Relaxed structures: amorphous Zn57Sn25W18 oxide

A learned potential made each cell by melting and quenching, and DFT then relaxed it at 0 K.

A cell of the glass, with its volume free (O63Sn10W7Zn22), relaxed in r2SCAN+rVV10:
102
Lattice="10.9949 0 0 0 10.9949 0 0 0 10.9949" pbc="T T T"
Zn 4.076 8.887 0.239
O 8.102 8.072 0.411
O 6.889 5.334 0.471
Zn 8.639 6.183 0.53
O 10.643 6.227 0.615
O 4.265 6.994 0.602
W 6.305 3.692 0.67
O 0.799 10.615 0.693
W 0.324 1.84 0.855
Zn 3.847 0.816 1.08
O 3.153 4.512 1.345
O 2.028 1.627 1.61
O 5.041 2.489 1.641
O 10.379 3.19 1.743
O 3.716 10.06 1.684
O 10.151 0.813 2.056
O 1.999 6.778 2.131
W 3.818 6.185 2.222
O 7.471 3.504 2.265
Zn 8.242 8.266 2.293
O 5.427 5.186 2.446
Sn 10.927 6.63 2.524
O 8.639 6.22 2.642
Zn 0.001 10.154 2.616
Zn 3.32 3.049 2.659
O 10.208 8.469 2.726
Sn 9.149 2.295 3.079
O 4.492 7.656 3.132
O 7.584 1.095 3.176
Zn 2.84 9.66 3.305
Zn 6.062 2.232 3.446
Sn 7.353 5.026 3.65
O 7.122 8.98 3.656
O 1.938 3.149 3.932
O 1.22 10.63 4.009
O 4.322 1.574 4.06
O 3.406 5.456 4.093
O 0.101 5.613 4.138
Zn 7.682 10.648 4.343
Zn 1.405 1.449 4.379
O 8.769 3.729 4.492
O 2.216 8.29 4.565
O 10.327 1.663 4.653
Sn 5.629 8.228 4.721
O 5.984 3.783 4.785
O 4.373 9.932 4.754
O 6.475 6.373 4.862
Sn 1.656 4.784 4.984
W 4.507 0.57 5.589
O 6.367 0.712 5.591
Sn 4.814 5.344 5.669
O 8.837 10.31 5.883
Zn 10.765 10.855 5.867
O 2.737 1.05 6.02
O 4.27 7.331 6.11
Sn 9.831 2.961 6.181
W 1.816 8.101 6.265
O 0.606 3.848 6.455
O 3.175 4.444 6.453
O 1.443 6.363 6.453
O 6.464 8.727 6.549
O 0.306 9.02 6.459
Zn 6.466 3.173 6.719
Zn 8.472 8.668 6.682
O 9.142 5.043 6.772
Zn 7.783 0.488 7.036
Zn 3.088 2.622 7.082
O 10.559 1.27 7.205
O 8.153 2.434 7.197
O 4.939 1.979 7.294
O 5.907 4.929 7.31
O 4.594 10.543 7.294
O 2.766 8.631 7.733
Sn 4.822 8.618 7.841
Zn 1.771 4.95 7.979
Zn 7.033 6.288 8.005
O 8.652 7.426 8.027
W 9.699 5.218 8.461
Zn 0.64 1.781 8.667
O 2.137 3.02 8.66
O 0.239 6.11 8.811
O 7.147 0.536 8.864
Sn 5.14 0.637 8.948
O 10.036 3.507 8.853
O 5.605 7.204 8.94
O 1.721 0.018 9.034
Zn 8.621 1.959 9.31
O 10.36 9.358 9.439
O 8.327 5.498 9.562
O 2.7 5.448 9.692
Zn 8.724 8.347 9.724
O 4.819 9.742 9.673
Zn 4.588 6.002 9.917
W 0.956 9.815 10.078
O 10.4 1.356 10.286
O 3.953 1.573 10.277
O 4.956 4.093 10.351
O 1.969 8.36 10.426
Sn 2.995 3.527 10.454
Zn 1.283 6.434 10.625
O 7.365 2.679 10.68
O 1.065 3.28 10.933

A cell of the glass, with its volume free (O61Sn9W7Zn22), relaxed in r2SCAN+rVV10:
99
Lattice="10.8405 0 0 0 10.8405 0 0 0 10.8405" pbc="T T T"
Zn 10.422 3.614 0.04
Zn 8.97 9.083 0.055
W 7.85 5.699 0.201
Sn 5.05 8 0.305
Zn 8.193 1.474 0.678
O 5.917 6.167 0.697
O 1.018 9.995 0.668
O 4.603 1.208 0.913
O 7.651 4.198 1.135
O 9.927 2.176 1.182
O 3.358 4.411 1.272
Zn 1.568 5.199 1.475
O 6.128 9.069 1.595
O 8.445 6.693 1.712
O 3.802 7.192 1.683
O 8.938 9.367 2.037
O 0.945 6.902 2.145
Zn 5.591 0.074 2.248
Zn 3.714 2.603 2.188
Zn 10.829 9.857 2.248
O 7.239 1.138 2.346
Sn 4.835 5.431 2.3
O 0.017 4.385 2.372
O 2.014 1.852 2.621
Zn 7.126 3.048 2.817
O 5.317 3.563 2.842
Zn 10.101 6.084 2.849
Sn 0.11 2.437 2.868
Sn 7.507 8.048 2.901
Sn 2.515 7.45 3.297
O 10.378 0.538 3.446
Zn 8.383 0.063 3.46
O 1.464 9.239 3.472
Zn 2.324 0.188 3.602
O 6.239 6.457 3.579
O 4.302 0.355 3.74
O 3.567 5.664 3.904
O 8.562 3.141 4.141
O 9.133 7.34 4.128
O 7.022 9.466 4.216
O 4.116 8.161 4.301
Zn 10.802 8.233 4.538
Zn 5.175 9.648 4.731
O 0.255 2.912 4.833
O 1.223 6.757 4.806
Sn 4.924 6.52 5.269
O 8.742 0.261 5.447
Zn 10.695 0.324 5.482
O 1.781 0.601 5.519
Zn 4.169 0.978 5.63
W 9.387 3.418 5.736
O 9.871 5.14 5.812
Zn 8.467 6.573 5.793
O 6.143 0.781 5.958
O 4.985 4.516 6.05
O 0.348 9.195 6.133
Zn 1.509 2.42 6.303
O 6.59 6.735 6.427
O 4.083 9.953 6.436
Sn 1.851 6.084 6.534
Zn 2.213 9.764 6.504
O 3.579 6.982 6.694
W 7.518 0.06 6.79
O 7.988 3.559 6.822
O 3.448 2.156 6.883
O 2.192 4.193 6.917
O 10.25 2.085 6.979
W 4.203 3.768 7.451
O 8.864 7.459 7.496
O 6.861 9.342 7.5
O 9.52 10.386 7.785
O 0.634 6.774 7.887
Sn 10.473 8.57 7.902
O 7.753 1.256 8.07
Zn 4.78 9.399 8.065
O 5.579 2.869 8.287
Sn 7.037 7.311 8.349
O 1.701 9.455 8.47
Zn 7.461 3.432 8.708
O 3.94 5.05 8.686
W 9.814 1.142 8.871
O 5.221 7.866 9.138
O 5.168 0.138 9.162
O 0.65 1.094 9.245
O 7.171 5.386 9.25
O 9.279 2.837 9.4
O 3.505 2.533 9.654
Zn 0.374 6.294 9.775
O 10.557 8.388 9.893
W 5.042 1.658 10.034
Zn 2.99 4.348 10.185
O 9.016 0.174 10.271
O 7.699 7.704 10.255
W 1.869 9.048 10.26
O 6.716 2.29 10.427
O 1.135 4.614 10.426
O 2.026 7.299 10.422
O 9.555 5.491 10.48
O 3.604 9.415 10.695

A cell of the glass, with its volume free (O63Sn10W7Zn22), relaxed in r2SCAN+rVV10:
102
Lattice="11.0728 0 0 0 11.0728 0 0 0 11.0728" pbc="T T T"
Sn 4.194 2.421 0.119
O 4.088 9.136 0.202
O 5.706 3.944 0.261
Zn 5.77 8.176 0.428
O 5.565 0.952 0.498
Zn 7.464 1.579 0.548
O 1.638 4.818 0.508
O 10.098 2.491 0.59
O 2.682 1.173 0.7
O 5.413 6.308 0.733
W 8.707 9.664 0.844
O 7.362 8.677 1.475
Zn 4.635 10.552 1.613
O 3.67 3.536 1.699
O 7.607 3.013 1.921
O 10.175 9.569 1.866
O 8.306 0.261 2.01
Zn 10.02 1.216 1.956
Sn 5.043 4.958 2.244
W 1.752 4.589 2.257
O 2.799 10.167 2.389
Sn 2.332 0.996 2.742
O 1.46 2.912 3.012
O 0.318 5.376 2.994
O 3.129 5.503 2.952
O 0.305 0.602 3.062
O 5.659 9.976 3.157
O 4.241 1.267 3.382
O 6.094 6.232 3.445
Zn 5.49 8.076 3.381
Zn 7.317 10.826 3.64
W 7.792 2.945 3.668
Zn 2.313 8.86 3.658
O 9.541 2.4 3.806
Zn 10.143 9.383 3.796
O 5.783 3.766 3.88
O 3.699 7.631 3.943
O 9.17 7.596 4.099
Zn 9.879 5.805 4.175
O 8.215 4.643 4.325
O 6.973 1.533 4.39
Zn 4.434 10.733 4.577
Sn 0.225 1.834 4.736
O 2.085 0.948 4.849
O 0.708 9.09 4.757
Zn 4.642 2.379 4.89
O 8.581 10.038 4.908
Sn 6.395 5.258 5.293
O 5.925 8.318 5.32
Sn 7.905 8.165 5.513
O 3.2 9.553 5.619
Sn 3.875 7.494 5.944
O 10.809 0.373 6.049
O 0.553 3.234 6.027
O 10.576 5.952 5.99
Zn 0.475 7.618 6.017
O 4.706 5.635 6.245
Sn 1.552 10.546 6.202
O 5.113 0.327 6.328
O 2.127 6.659 6.275
O 6.874 3.503 6.383
Zn 1.187 4.998 6.381
O 7.659 6.362 6.417
O 4.021 2.884 6.601
Zn 9.15 10.753 6.827
Zn 5.654 9.679 6.904
O 8.4 1.405 7.188
O 7.555 9.231 7.225
Zn 9.283 5.642 7.416
O 0.919 9.028 7.496
O 2.163 0.787 7.622
Zn 1.314 2.539 7.742
Zn 3.77 4.511 7.692
O 4.572 8.254 7.665
Sn 4.133 1.295 7.854
W 7.468 2.71 7.91
O 8.969 3.89 8.18
O 1.845 4.419 8.167
O 9.651 7.356 8.252
O 9.669 9.87 8.527
O 6.158 1.521 8.58
O 6.305 4.191 8.783
Sn 8.086 8.351 8.966
O 10.995 2.172 9.053
W 0.057 8.784 9.122
O 3.719 2.715 9.32
O 4.258 5.815 9.312
O 4.152 10.886 9.271
Zn 4.288 8.853 9.367
O 0.883 7.261 9.599
Zn 1.214 5.379 9.706
O 7.129 6.596 9.727
O 6.435 9.116 9.808
O 8.058 2.534 9.94
Zn 6.13 11.05 9.859
W 9.873 3.143 9.989
W 5.807 5.376 10.029
O 10.408 4.821 10.129
O 0.959 9.935 10.141
O 9.451 8.528 10.607
Zn 2.684 10.592 10.71
O 8.196 10.923 10.675

A cell of the glass, with its volume free (O63Sn10W7Zn22), relaxed in r2SCAN+rVV10:
102
Lattice="10.9143 0 0 0 10.9143 0 0 0 10.9143" pbc="T T T"
Sn 7.16 9.87 0.04
O 6.304 3.447 0.225
Zn 3.317 10.605 0.159
Sn 10.631 9.375 0.439
O 3.428 1.734 0.51
O 9.837 0.282 0.586
Sn 10.249 4.197 0.86
O 5.167 6.491 0.976
O 1.464 10.389 1.017
Zn 4.891 4.39 1.248
Zn 2.275 6.057 1.259
O 7.112 0.409 1.407
Sn 7.425 2.393 1.574
O 0.58 2.714 1.623
O 2.971 7.776 1.804
O 6.738 8.676 1.775
O 4.342 9.953 1.752
W 4.87 8.095 1.924
Zn 0.332 0.818 1.962
O 3.247 4.625 2.163
O 0.613 5.265 2.156
O 10.811 8.476 2.195
O 8.826 3.731 2.287
Zn 4.098 1.075 2.442
O 5.469 2.637 2.491
Zn 1.774 9.117 2.466
Sn 1.881 3.525 3.013
Zn 0.031 6.843 3.156
Zn 7.911 7.972 3.169
O 2.414 1.618 3.316
Zn 6.816 10.757 3.299
O 7.587 1.726 3.565
O 5.056 7.677 3.578
O 10.657 0.585 3.712
O 9.056 6.549 3.697
Zn 8.41 4.735 3.929
O 5.192 0.712 4.163
O 6.581 4.295 4.168
Zn 9.343 1.703 4.277
O 2.008 9.545 4.285
O 7.412 9.334 4.38
W 5.861 2.689 4.47
Zn 1.375 0.551 4.732
O 1.109 7.081 4.806
O 1.519 3.92 4.921
O 4.246 3.115 5.058
O 9.208 3.302 5.328
Zn 9.514 6.875 5.585
W 2.628 8.376 5.581
O 4.233 9.197 5.716
Zn 4.296 0.31 5.818
O 3.288 6.701 5.825
Zn 6.281 9.27 5.859
O 6.665 2.137 6.024
O 10.052 8.613 6.008
Sn 1.581 5.565 6.135
O 7.721 5.955 6.051
Zn 2.712 2.773 6.248
O 10.872 0.468 6.319
O 2.535 0.875 6.319
O 10.44 5.362 6.349
O 8.13 10.608 6.68
W 9.84 10.102 6.93
W 9.689 3.74 7.053
O 1.73 8.884 7.055
O 2.767 4.341 7.317
O 6.433 8.025 7.317
O 5.542 10.763 7.316
O 0.334 3.233 7.612
Sn 7.047 1.131 7.741
W 7.392 6.585 7.696
O 8.941 2.037 7.884
O 1.32 6.334 8.075
Zn 1.952 0.51 8.194
O 8.589 4.661 8.2
O 8.901 7.374 8.225
O 4.005 7.701 8.423
O 3.445 1.886 8.61
Zn 4.792 9.495 8.591
O 6.111 2.658 8.684
O 10.177 10.123 8.698
Sn 2.132 8.002 8.999
O 6.43 5.806 9.068
Sn 2.298 4.866 9.178
O 2.791 9.962 9.307
O 7.799 0.288 9.484
O 0.738 1.31 9.501
Sn 9.673 1.175 9.68
W 4.689 2.259 9.808
Zn 4.968 6.886 9.928
Zn 7.648 4.355 9.979
Zn 9.619 7.056 9.981
O 0.449 8.013 10.109
O 5.274 0.605 10.232
O 3.917 4.016 10.16
O 5.671 8.817 10.223
O 2.754 6.45 10.338
O 0.913 4.11 10.37
Zn 1.684 2.313 10.844
O 8.966 2.757 10.785
O 9.074 5.516 10.891
O 8.795 8.686 10.87

A cell of the glass, with its volume free (O61Sn9W7Zn22), relaxed in r2SCAN+rVV10:
99
Lattice="10.7052 0 0 0 10.7052 0 0 0 10.7052" pbc="T T T"
Zn 10.668 3.154 0.285
O 3.773 7.923 0.34
Sn 7.642 3.984 0.412
O 8.849 9.602 0.426
Sn 5.67 1.416 0.479
O 2.532 10.516 0.487
O 7.098 5.897 0.773
O 0.336 6.288 0.999
O 5.217 10.201 0.956
O 10.136 1.223 1.277
O 3.744 5.036 1.302
Zn 7.058 9.327 1.263
Zn 0.294 8.488 1.357
W 3.573 9.31 1.385
O 7.496 1.187 1.539
Zn 2.465 1.629 1.503
O 9.234 3.916 1.615
Zn 1.923 5.045 1.603
O 4.294 2.05 1.736
O 1.265 3.193 1.731
O 6.554 3.638 2.205
O 2.029 8.698 2.388
Zn 4.626 3.828 2.548
Zn 9.894 5.46 2.478
O 10.215 9.352 2.864
Zn 0.299 2.056 3.012
O 7.271 8.955 3.087
O 4.411 9.21 3.074
Sn 7.687 2.355 3.195
O 1.866 0.83 3.302
O 1.014 5.471 3.351
O 8.695 6.423 3.546
O 5.812 6.151 3.729
Zn 5.986 10.163 3.899
O 9.404 1.915 3.986
Sn 1.201 9.738 4.015
Sn 8.929 8.392 4.087
O 6.318 1.314 4.225
O 3.52 3.851 4.241
Zn 4.519 7.675 4.243
O 7.859 4.031 4.527
O 3.146 6.462 4.549
W 2.148 4.966 4.675
W 7.162 5.701 4.761
O 0.999 3.407 5.01
O 0.113 8.12 5.047
O 0.551 0.344 5.442
Zn 2.031 1.709 5.421
O 2.544 9.051 5.413
Zn 9.717 3.036 5.518
O 5.41 8.921 5.514
O 8.398 9.843 5.461
O 7.888 7.298 5.609
Zn 5.53 2.003 5.784
O 3.853 1.081 6.023
O 6.305 5.321 6.293
O 1.639 5.641 6.413
Sn 1.317 7.767 6.657
Sn 7.044 8.871 6.798
Sn 3.835 9.876 6.779
Sn 9.822 10.636 6.774
O 9.519 4.421 6.907
O 9.354 1.796 7.018
O 6.494 2.603 7.319
O 1.791 2.623 7.365
Zn 0.661 4.199 7.462
Zn 8.757 6.029 7.512
O 0.399 9.318 7.636
O 3.074 8.167 7.729
O 5.606 9.951 7.79
Zn 5.837 4.351 8.021
O 10.636 6.818 7.994
O 7.319 7.257 8.006
O 8.418 9.747 8.002
Zn 8.439 3.098 8.109
O 2.632 0.226 8.167
Zn 6.24 0.983 8.318
O 3.911 3.708 8.561
W 2.973 2.078 8.692
O 7.647 4.829 9.05
Zn 3.799 7.22 9.201
O 5.311 6.028 9.316
Zn 9.46 8.784 9.278
Zn 1.369 10.019 9.327
O 10.291 0.405 9.434
O 4.542 1.29 9.43
O 0.078 4.568 9.533
O 2.136 6.214 9.545
W 0.39 6.354 9.794
O 7.205 0.665 9.93
W 7.064 6.742 9.861
O 9.016 6.936 9.967
O 1.952 2.287 10.094
O 8.869 2.628 10.053
O 0.566 8.403 10.174
O 5.966 3.257 10.339
Zn 4.377 4.487 10.362
O 6.527 8.325 10.373
W 9.016 0.694 10.685

A cell of the glass, with its volume free (O63Sn10W7Zn22), relaxed in r2SCAN+rVV10:
102
Lattice="10.9183 0 0 0 10.9183 0 0 0 10.9183" pbc="T T T"
O 6.24 0.123 0.133
O 7.929 5.155 0.12
O 4.306 9.347 0.103
O 1.732 10.47 0.115
Zn 2.003 2.21 0.169
Zn 6.839 7.37 0.294
O 10.002 10.325 0.252
O 10.642 4.074 0.444
W 9.634 5.517 0.357
O 8.841 2.044 0.458
Sn 6.907 1.93 0.712
O 10.159 7.325 0.79
O 2.554 3.93 1.137
O 5.842 3.588 1.236
O 0.876 1.508 1.529
W 0.377 10.583 1.489
Zn 10.185 2.635 1.731
W 4.879 10.138 1.686
O 4.34 0.884 1.95
O 1.637 6.395 2.007
O 4.332 5.721 2.095
Zn 6.222 5.297 2.203
O 7.083 7.049 2.21
O 6.515 9.717 2.339
O 9.599 5.532 2.365
O 0.957 9.054 2.351
W 2.764 5.043 2.6
O 6.969 1.703 2.703
Sn 10.819 7.181 2.733
O 10.129 0.109 2.814
O 3.87 9.222 2.822
Zn 5.152 2.532 2.86
Zn 8.514 0.982 3.545
O 9.543 2.822 3.531
O 3.721 3.64 3.644
Sn 7.484 8.494 3.591
Zn 8.521 4.516 3.703
Zn 2.526 8.186 3.744
O 9.405 8.137 3.813
O 1.316 4.546 3.875
O 6.582 4.528 4.118
O 3.318 6.4 4.23
O 2.106 1.576 4.545
Zn 0.242 3.13 4.524
O 0.817 7.303 4.521
O 7.879 10.294 4.597
Zn 5.182 6.026 4.687
O 5.006 1.871 4.857
O 6.579 7.494 5.016
W 3.386 2.557 5.343
Zn 6.616 2.932 5.337
O 1.989 9.627 5.354
O 9.149 5.053 5.531
Zn 1.854 5.752 5.453
Zn 10.481 8.464 5.47
Zn 1.021 0.472 5.825
O 8.055 1.825 6.093
O 3.045 4.219 6.117
O 0.35 2.289 6.241
O 4.538 9.005 6.295
O 10.306 10.225 6.367
Sn 8.352 10.826 6.472
O 4.93 6.301 6.638
W 2.87 8.995 6.842
O 2.076 7.323 6.884
O 3.461 1.862 7.032
O 10.136 7.178 7.017
Sn 6.244 7.708 7.007
O 5.903 3.192 7.21
W 9.277 5.545 7.21
O 7.489 9.259 7.336
Zn 4.532 4.724 7.436
O 0.455 5.062 7.404
O 7.652 6.184 7.612
O 2.13 10.636 7.653
Zn 7.678 2.576 8.013
Sn 0.277 3.03 8.051
O 9.24 3.804 8.081
Zn 0.231 10.336 8.254
O 5.017 0.076 8.538
Sn 0.838 6.838 8.513
O 8.024 0.501 8.558
Sn 4.77 2.121 8.629
O 3.084 8.74 8.73
O 10.763 1.192 8.772
O 5.658 8.26 8.824
O 0.22 8.649 9.069
O 4.217 4.03 9.178
Sn 6.657 9.98 9.275
O 1.478 3.291 9.524
O 10.044 6.061 9.486
O 6.513 2.642 9.708
O 2.336 6.428 9.716
Sn 3.196 10.503 9.655
Zn 4.11 7.369 9.812
Zn 9.361 0.926 9.982
O 3.507 1.483 10.11
Zn 2.651 4.651 10.194
Zn 9.673 8.57 10.263
Zn 5.791 4.486 10.361
O 7.818 8.746 10.361
O 5.41 6.293 10.651
